Relaxed structures: amorphous Sb35Ge26Se39

A learned potential made each cell by melting and quenching, and DFT then relaxed it at 0 K.

A cell of the glass, with its volume free (Ge25Sb34Se38), relaxed in r2SCAN+rVV10:
97
Lattice="14.09 0 0 0 14.09 0 0 0 14.09" pbc="T T T"
Se 2.131 12.162 0.028
Se 12.593 2.203 0.561
Sb 6.953 2.728 0.637
Se 9.899 10.733 0.563
Ge 6.34 12.544 0.595
Ge 10.048 2.086 0.667
Ge 8.807 12.87 0.671
Se 12.514 12.741 1.298
Se 13.347 9.687 1.483
Se 9.264 5.981 1.727
Ge 6.026 0.545 1.841
Sb 12.361 4.341 1.991
Sb 5.026 4.404 1.98
Sb 0.807 13.595 2.018
Ge 0.354 7.491 2.088
Se 2.73 8.331 2.157
Sb 7.245 8.58 2.184
Sb 5.293 10.8 2.362
Se 3.736 0.702 2.482
Se 9.603 13.961 2.705
Se 0.758 4.688 2.763
Sb 11.258 7.413 2.99
Sb 5.451 6.819 3.551
Ge 13.84 10.415 3.714
Se 1.697 11.765 3.724
Ge 3.809 2.688 3.807
Sb 8.39 3.457 3.762
Ge 7.439 14.062 3.783
Ge 1.364 2.989 4.306
Sb 9.217 9.133 4.297
Se 13.99 1.103 4.388
Sb 11.233 3.392 4.53
Se 12.059 11.752 4.475
Se 14.009 8.227 4.553
Sb 6.876 11.613 4.595
Ge 7.236 5.507 5.011
Se 11.521 5.882 5.129
Sb 7.662 1.612 5.835
Sb 4.521 9.008 5.761
Se 4.929 12.526 6.079
Sb 4.878 2.172 6.202
Sb 3.526 6.269 6.28
Se 10.839 0.212 6.365
Se 1.007 4.019 6.423
Sb 8.795 7.135 6.372
Sb 1.379 14.01 6.387
Ge 5.637 4.701 6.715
Sb 12.726 12.572 6.903
Ge 6.785 8.716 7.195
Se 11.536 9.191 7.347
Se 1.024 10.291 7.452
Se 8.096 10.783 7.515
Ge 0.937 2.098 7.928
Sb 9.541 3.861 8.033
Ge 3.13 9.324 8.064
Ge 9.343 13.728 8.238
Sb 6.163 12.355 8.446
Se 0.24 6.63 8.572
Ge 13.54 8.846 8.574
Se 12.739 2.144 8.711
Se 3.201 13.546 8.933
Sb 6.967 4.803 9.046
Sb 2.811 6.865 9.045
Se 10.887 5.649 9.408
Se 6.126 8.216 9.439
Ge 4.874 10.287 9.5
Sb 10.369 10.051 9.569
Se 11.064 12.575 9.638
Sb 2.744 3.127 9.69
Se 9.352 1.876 9.81
Sb 6.666 2.033 9.751
Sb 1.05 12.609 9.88
Se 12.726 9.471 10.722
Se 1.846 10.409 11.108
Sb 12.89 2.251 11.285
Ge 11.292 4.425 11.406
Se 7.629 11.526 11.393
Sb 0.805 4.335 11.48
Ge 4.213 10.776 11.818
Sb 3.451 1.397 11.909
Se 5.253 5.102 12.119
Se 8.834 7.785 12.071
Ge 5.755 2.708 12.251
Ge 5.728 12.85 12.256
Sb 0.742 13.86 12.505
Se 9.191 4.037 12.564
Se 4.77 8.544 12.74
Se 12.142 6.08 12.948
Sb 12.497 12.168 12.851
Se 0.917 7.917 13.001
Se 9.62 0.293 13.078
Sb 7.763 9.754 13.403
Ge 0.483 10.414 13.354
Ge 9.821 6.166 13.523
Sb 1.941 3.042 13.79
Ge 3.625 5.114 13.873
Ge 3.014 7.562 14.053

A cell of the glass, with its volume free (Ge27Sb36Se40), relaxed in r2SCAN+rVV10:
103
Lattice="14.4026 0 0 0 14.4026 0 0 0 14.4026" pbc="T T T"
Ge 13.727 13.224 0.019
Ge 6.792 4.257 0.148
Se 11.243 13.021 0.206
Se 11.374 5.711 0.459
Se 1.747 2.655 0.937
Sb 12.817 3.56 0.871
Sb 11.562 9.852 0.858
Sb 4.797 11.237 0.993
Ge 6.546 6.493 1.21
Se 10.581 2.312 1.308
Sb 0.967 9.799 1.411
Ge 4.083 6.813 1.483
Ge 12.343 7.473 1.725
Se 0.335 7.272 1.83
Se 6.967 2.747 1.962
Sb 3.691 1.247 2.137
Ge 3.505 9.164 2.064
Se 8.5 12.012 2.242
Sb 2.588 12.937 2.244
Sb 9.092 9.462 2.333
Sb 11.241 0.065 2.398
Se 13.903 0.18 2.494
Se 3.156 5.408 3.17
Se 7.677 6.502 3.255
Se 13.256 4.114 3.384
Sb 8.402 3.919 3.816
Ge 0.043 2.125 3.873
Se 12.351 11.409 3.858
Se 11.77 7.158 4.11
Ge 7.228 11.928 4.264
Sb 5.911 14.242 4.52
Sb 2.634 2.435 4.596
Se 8.923 1.079 4.686
Sb 3.512 9.2 4.715
Sb 0.217 10.324 4.694
Sb 6.369 9.456 4.961
Sb 3.56 12.592 4.96
Ge 4.146 6.578 5.129
Sb 10.399 9.47 5.052
Ge 11.061 13.164 5.3
Ge 13.799 7.826 5.394
Sb 6.089 3.365 5.493
Se 13.175 1.034 5.667
Se 8.942 11.774 6.011
Sb 0.467 5.4 6.267
Se 9.053 7.46 6.349
Sb 2.262 0.273 6.475
Se 11.474 4.504 6.656
Ge 0.288 12.076 6.846
Sb 8.091 1.972 6.968
Sb 6.213 5.701 7.087
Se 2.452 6.846 7.119
Ge 12.605 2.571 7.359
Se 12.424 8.225 7.433
Se 12.169 12.064 7.387
Sb 6.336 14.099 7.362
Sb 6.379 10.466 7.69
Se 4.197 0.966 8.13
Ge 12.907 5.948 8.131
Ge 8.246 8.627 8.275
Se 0.373 3.021 8.358
Se 0.984 10.308 8.527
Se 4.376 9.15 8.721
Se 11.191 1.34 8.812
Sb 8.494 4.83 8.905
Sb 3.967 5.268 8.893
Ge 12.309 13.677 9.204
Se 9.952 9.908 9.35
Ge 12.884 9.929 9.376
Ge 8.999 12.195 9.568
Se 0.222 14.121 9.589
Ge 7.64 7.062 10.099
Ge 5.176 7.372 10.162
Sb 11.396 5.964 10.437
Se 1.063 6.277 10.351
Se 7.606 0.926 10.503
Sb 1.537 12.055 10.462
Ge 0.222 4.047 10.554
Ge 7.652 3.325 10.934
Se 5.333 3.844 11.001
Sb 5.195 11.934 10.986
Se 11.053 12.784 10.977
Se 2.038 2.821 11.494
Sb 12.812 8.162 11.527
Se 12.518 3.891 11.583
Sb 4.685 0.284 11.948
Se 7.719 11.898 11.902
Se 14.261 11.089 12.209
Sb 8.974 7.205 12.466
Sb 10.535 9.608 12.491
Ge 4.869 8.027 12.558
Sb 8.395 0.024 12.835
Ge 3.937 10.354 12.919
Sb 0.865 6.819 12.985
Se 13.417 0.849 13.061
Se 8.639 3.492 13.107
Ge 1.544 9.535 13.17
Se 2.527 13.835 13.235
Ge 1.266 1.458 13.305
Sb 4.402 3.714 13.435
Ge 3.45 6.257 13.59
Se 6.152 0.18 14.1
Sb 7.028 8.594 14.056

A cell of the glass, with its volume free (Ge25Sb34Se38), relaxed in r2SCAN+rVV10:
97
Lattice="14.1789 0 0 0 14.1789 0 0 0 14.1789" pbc="T T T"
Sb 11.22 5.752 0.118
Sb 12.607 11.034 0.146
Se 0.89 8.343 0.61
Ge 10.61 12.731 0.83
Se 2.981 4.464 0.957
Ge 10.045 2.623 1.138
Sb 6.951 9.778 1.137
Sb 11.496 8.728 1.448
Ge 5.082 3.524 1.531
Sb 11.981 0.806 1.599
Se 8.079 1.331 1.643
Se 6.431 5.519 1.684
Se 13.74 3.891 1.807
Se 3.528 10.989 1.892
Ge 1.72 2.66 2.001
Sb 14.177 12.192 2.225
Se 10.283 4.693 2.35
Sb 1.408 9.713 2.729
Sb 3.763 0.404 2.929
Sb 9.181 11.609 2.877
Sb 6.233 13.095 3.449
Se 4.963 2.562 3.741
Ge 6.843 5.462 3.995
Sb 4.955 10.592 4.037
Ge 13.632 4.427 4.098
Se 13.273 6.782 4.097
Sb 10.906 9.658 4.079
Se 8.42 7.341 4.372
Sb 12.672 11.896 4.643
Sb 10.311 13.636 4.645
Se 8.14 3.601 4.733
Se 0.33 0.506 4.834
Se 3.277 7.219 5
Se 1.535 3.879 5.28
Ge 9.918 5.268 5.311
Ge 2.614 14.155 5.319
Se 12.108 3.131 5.364
Se 3.098 11.719 5.686
Ge 5.363 6.355 5.785
Se 6.577 13.684 5.92
Ge 1.796 6.004 6.462
Se 0.489 9.586 6.518
Se 6.672 10.318 6.649
Ge 14.086 2.139 6.659
Sb 13.578 7.219 6.693
Sb 7.443 7.81 6.809
Se 10.319 12.266 6.885
Se 5.027 4.424 7.196
Sb 9.427 2.202 7.389
Se 3.251 0.714 7.49
Ge 4.652 12.752 7.468
Ge 8.212 11.787 7.913
Sb 9.142 4.999 8.061
Sb 6.661 1.59 8.19
Se 13.724 12.893 8.227
Se 10.714 8.762 8.318
Se 4.29 7.825 8.537
Se 11.483 1.588 8.906
Sb 2.91 5.628 8.875
Ge 6.641 4.966 8.983
Sb 0.049 10.41 8.964
Se 12.419 5.334 9.315
Ge 9.151 10.144 9.544
Se 2.618 10.885 9.476
Sb 6.932 13.359 9.777
Sb 0.904 2.279 9.947
Se 1.31 7.537 9.873
Ge 10.861 13.617 9.989
Sb 10.471 6.886 10.159
Ge 5.81 6.988 10.178
Ge 0.354 13.876 10.232
Se 6.322 3.075 10.363
Ge 13.77 6.442 10.993
Sb 7.61 8.667 11.116
Ge 2.266 12.575 11.098
Sb 4.204 0.228 11.204
Sb 12.747 3.132 11.44
Sb 8.819 0.57 11.517
Sb 5.55 10.595 11.522
Se 12.359 8.083 11.877
Se 12.727 13.544 11.884
Sb 10.308 10.598 11.993
Sb 2.681 2.527 12.189
Se 4.725 6.343 12.206
Se 0.224 4.866 12.64
Ge 1.942 9.238 12.752
Se 10.025 3.504 13.111
Ge 9.026 12.65 13.082
Se 1.905 11.662 13.261
Ge 13.171 1.309 13.4
Se 8.944 6.763 13.51
Sb 4.628 8.663 13.508
Ge 6.748 11.848 13.603
Sb 6.543 2.082 13.891
Se 1.374 1.084 13.996
Sb 4.9 13.823 13.972
Ge 9.272 9.059 14.078

A cell of the glass, with its volume free (Ge27Sb36Se40), relaxed in r2SCAN+rVV10:
103
Lattice="14.4108 0 0 0 14.4108 0 0 0 14.4108" pbc="T T T"
Se 9.162 6.009 0.12
Se 5.12 11.786 0.211
Se 0.569 0.63 0.318
Se 3.94 2.162 0.308
Sb 11.847 9.699 0.504
Ge 0.291 7.116 0.627
Se 6.272 8.077 1.146
Ge 6.844 10.34 1.076
Se 7.485 0.297 1.341
Se 14.373 9.407 1.251
Sb 2.725 6.236 1.45
Sb 13.116 3.431 1.597
Se 12.805 6.044 1.676
Sb 10.315 2.866 1.849
Se 6.297 4.806 1.907
Sb 10.067 12.872 1.932
Se 2.111 3.95 2.714
Se 14.065 12.543 2.786
Se 10.914 10.531 3.095
Se 3.056 10.648 3.146
Se 2.671 0.113 3.155
Se 7.345 10.994 3.299
Sb 6.198 13.361 3.267
Sb 11.015 0.661 3.65
Sb 5.718 2.905 3.698
Sb 10.353 7.052 3.661
Sb 13.856 1.45 3.918
Sb 1.818 8.498 4.045
Ge 1.756 12.492 3.95
Sb 10.254 4.207 4.381
Ge 12.797 11.278 4.389
Sb 3.788 4.864 4.558
Sb 6.546 7.046 4.691
Se 8.048 14.15 4.94
Ge 3.936 0.873 5.128
Sb 14.361 5.611 5.227
Ge 12.758 3.486 5.264
Ge 12.399 7.435 5.327
Ge 13.975 9.336 5.286
Sb 5.248 9.525 5.545
Se 8.843 7.899 5.622
Se 4.529 13.039 5.904
Sb 7.464 3.596 5.967
Ge 13.757 13.997 5.997
Se 11.751 12.601 6.127
Se 1.172 12.366 6.247
Se 3.051 8.312 6.358
Se 2.169 1.444 6.831
Ge 6.74 13.683 6.952
Sb 6.029 5.774 7.224
Sb 3.438 4.105 7.33
Sb 5.917 1.74 7.614
Ge 12.597 2.8 7.642
Ge 11.989 8.146 7.652
Se 14.143 9.251 7.677
Sb 1.046 5.826 7.887
Se 6.484 9.335 7.907
Se 10.455 1.735 8.042
Se 13.832 0.735 8.177
Se 9.627 5.353 8.308
Sb 10.358 10.137 8.437
Ge 5.695 11.673 8.498
Sb 3.618 0.19 8.623
Se 3.345 10.822 9.122
Ge 11.802 13.956 9.186
Ge 11.696 6.273 9.254
Sb 8.502 13.743 9.334
Ge 4.417 8.548 9.383
Ge 9.372 3.303 9.549
Sb 13.586 4.37 9.58
Se 13.997 12.039 9.961
Sb 7.171 1.823 10.178
Se 9.081 8.885 10.314
Ge 11.859 11.064 10.485
Se 6.987 12.044 10.563
Ge 3.556 1.7 10.854
Sb 3.205 4.363 10.924
Se 1.201 1.051 11.067
Se 7.124 5.6 11.125
Sb 1.84 7.929 11.176
Se 11.878 0.416 11.468
Sb 10.805 7.384 11.531
Se 10.576 3.728 11.598
Se 5.413 9.335 11.6
Ge 3.858 11.36 11.574
Se 12.616 9.252 11.946
Sb 10.404 12.76 12.1
Ge 0.129 11.978 12.405
Ge 5.143 5.301 12.471
Sb 14.245 6.341 12.525
Ge 8.65 4.628 12.723
Se 1.901 10.16 12.663
Ge 1.76 13.945 12.88
Ge 4.184 0.463 12.989
Sb 3.928 7.591 13.248
Sb 13.883 2.472 13.284
Sb 1.726 4.35 13.449
Se 7.712 2.589 13.521
Ge 7.794 7.938 13.488
Sb 6.62 13.622 13.518
Se 8.761 10.302 14.105
Ge 5.738 3.688 14.305
Sb 12.221 12.535 14.367

A cell of the glass, with its volume free (Ge25Sb34Se38), relaxed in r2SCAN+rVV10:
97
Lattice="14.1332 0 0 0 14.1332 0 0 0 14.1332" pbc="T T T"
Sb 11.065 3.968 0.089
Sb 3.066 7.451 0.421
Se 10.091 10.131 0.364
Sb 8.993 12.81 0.471
Ge 6.053 1.135 1.028
Sb 12.171 1.136 1.002
Se 0.052 8.321 1.048
Se 3.415 9.996 0.971
Se 8.669 1.37 1.067
Se 7.398 4.709 1.254
Sb 2.683 1.519 1.391
Sb 0.455 12.209 1.387
Se 5.474 13.158 1.776
Sb 0.437 3.03 2.235
Se 6.942 9.278 2.255
Sb 12.09 7.841 2.506
Ge 6.524 2.93 2.749
Sb 5.875 6.544 2.652
Ge 9.298 9.956 2.725
Se 9.19 12.383 3.054
Sb 2.59 13.341 3.142
Sb 12.565 13.324 3.181
Se 10.477 3.101 3.5
Ge 8.562 1.553 3.662
Ge 1.303 5.505 3.676
Se 4.73 4.222 3.831
Se 12.837 10.021 3.762
Se 12.996 5.913 3.975
Sb 0.451 0.815 4.338
Se 7.493 6.646 4.596
Se 2.462 7.671 4.912
Ge 10.653 10.119 4.947
Sb 6.39 13.366 5.191
Se 4.5 1.036 5.611
Sb 10.159 4.585 5.579
Se 5.102 11.144 5.707
Se 1.043 4.166 5.791
Se 10.961 7.855 5.831
Ge 6.114 5.058 5.953
Se 1.259 11.013 5.96
Se 7.835 3.209 6.153
Ge 0.354 8.545 6.183
Sb 10.258 0.267 6.552
Se 11.866 3.373 7.129
Ge 3.085 6.858 7.122
Ge 3.288 11.81 7.055
Sb 0.389 0.844 7.179
Ge 3.007 0.144 7.259
Sb 3.265 4.182 7.4
Se 5.16 7.987 7.421
Sb 11.242 11.806 7.368
Se 8.294 9.965 7.465
Ge 7.769 13.971 7.501
Sb 13.559 5.377 7.741
Ge 10.004 8.357 7.918
Sb 14.024 12.258 8.02
Ge 6.767 2.08 8.159
Se 8.995 6.238 8.31
Se 1.374 7.789 8.469
Se 12.112 8.883 8.971
Sb 11.279 1.082 9.133
Sb 1.132 3.627 9.33
Se 3.391 10.963 9.317
Se 3.775 0.649 9.49
Ge 5.51 7.349 9.702
Ge 8.051 12.774 9.697
Sb 7.066 10.271 9.846
Se 4.658 5.019 9.926
Sb 8.806 2.354 9.957
Sb 10.688 12.506 10.146
Ge 7.9 6.591 10.419
Se 12.089 5.429 10.525
Ge 2.634 12.914 10.527
Ge 2.475 5.22 11.038
Se 8.908 8.786 11.051
Sb 14.075 13.025 11.07
Ge 4.1 8.737 11.337
Ge 11.736 9.807 11.285
Se 0.016 10.558 11.746
Sb 8.049 0.319 11.799
Sb 1.674 7.633 11.909
Sb 12.834 3.321 12.005
Sb 9.114 4.495 11.985
Ge 12.051 7.292 12.121
Sb 5.555 1.535 12.548
Se 3.559 12.87 12.755
Sb 6.354 4.266 12.874
Se 6.685 11.064 12.924
Ge 4.327 10.623 13
Se 2.822 3.971 13.062
Se 5.244 7.368 13.106
Ge 13.884 6.58 13.576
Se 11.412 13.228 13.618
Se 10.353 6.594 13.716
Sb 0.579 0.388 13.787
Ge 0.501 4.191 13.829
Sb 7.8 8.849 13.871

A cell of the glass, with its volume free (Ge27Sb36Se40), relaxed in r2SCAN+rVV10:
103
Lattice="14.4021 0 0 0 14.4021 0 0 0 14.4021" pbc="T T T"
Se 10.797 8.792 0.033
Sb 11.56 12.984 0.154
Sb 2.757 3.401 0.446
Se 6.384 2.012 0.641
Se 9.067 12.529 0.592
Se 10.974 1.655 0.749
Sb 0.001 2.422 0.693
Ge 2.793 8.475 0.721
Se 4.574 6.762 1.135
Se 1.067 7.037 1.447
Se 14.126 10.175 1.528
Ge 10.226 3.857 1.601
Sb 4.169 1.254 1.796
Sb 9.252 9.555 2.032
Se 0.38 13.932 2.117
Se 8.494 7.025 2.153
Sb 8.792 0.239 2.325
Sb 11.98 6.056 2.261
Se 6.121 10.066 2.424
Ge 3.678 10.058 2.522
Sb 2.849 5.303 2.656
Se 3.516 12.383 2.884
Sb 12.492 12.486 2.884
Ge 13.026 8.58 3.129
Se 13.945 4.62 3.163
Se 8.572 3.198 3.251
Se 5.512 4.442 3.347
Sb 6.096 7.412 3.31
Sb 12.603 2.364 3.743
Se 11.083 9.906 3.9
Ge 1.253 12.304 3.874
Se 10.704 14.122 4.068
Se 6.881 13.736 4.233
Se 3.654 8.868 4.579
Sb 10.721 6.247 4.881
Ge 5.622 10.693 4.93
Sb 10.337 3.442 5.177
Se 0.04 9.018 5.205
Se 1.432 14.364 5.421
Ge 4.939 4.146 5.616
Ge 3.86 0.899 5.652
Sb 0.951 6.607 5.716
Se 7.642 9.319 5.673
Se 2.806 3.243 5.881
Sb 7.98 0.575 6.137
Sb 13.884 2.863 6.281
Se 5.04 6.403 6.452
Se 13.094 12.123 6.577
Se 6.72 2.931 6.654
Sb 12.834 5.585 6.787
Ge 13.115 9.818 7.337
Ge 0.755 13.055 7.355
Se 12.344 1.241 7.574
Sb 8.372 5.914 7.602
Se 2.422 11.365 7.579
Se 9.792 11.843 7.567
Ge 7.989 10.282 7.808
Se 4.048 0.416 8.098
Ge 6.325 14.215 8.147
Ge 1.557 7.331 8.255
Se 6.015 11.678 8.3
Sb 10.775 7.827 8.363
Sb 9.34 3.37 8.464
Ge 3.901 6.666 8.562
Ge 0.972 9.732 8.575
Se 1.385 2.275 9.097
Sb 14.112 0.335 9.247
Se 5.08 8.642 9.335
Ge 6.876 5.403 9.806
Sb 14.361 5.754 9.757
Ge 8.75 8.899 9.768
Ge 10.204 12.21 9.929
Se 4.504 4.864 9.962
Sb 11.096 4.855 10.11
Se 9.779 0.135 10.181
Se 12.542 12.137 10.575
Sb 7.14 0.231 10.709
Se 7.622 3.261 10.663
Ge 6.629 12.022 10.674
Sb 12.45 7.716 10.831
Ge 1.217 10.144 11.06
Ge 7.81 7.152 11.268
Se 2.461 12.25 11.279
Ge 1.713 2.164 11.517
Sb 8.816 10.768 11.645
Sb 12.155 2.732 11.668
Ge 4.63 8.897 11.681
Sb 4.192 1.117 11.758
Ge 13.258 10.157 11.77
Ge 4.634 11.366 11.923
Sb 1.548 4.812 12.118
Sb 10.097 6.237 12.477
Sb 2.236 8.089 12.467
Sb 14.306 0.604 12.833
Sb 9.558 2.128 12.864
Sb 5.429 3.394 13.019
Se 6.49 8.188 13.011
Sb 13.38 4.605 13.486
Se 8.707 4.378 14.023
Ge 3.688 14.159 14.034
Se 5.216 12.238 14.054
Ge 12.474 10.481 14.155
Sb 1.345 12.873 14.15
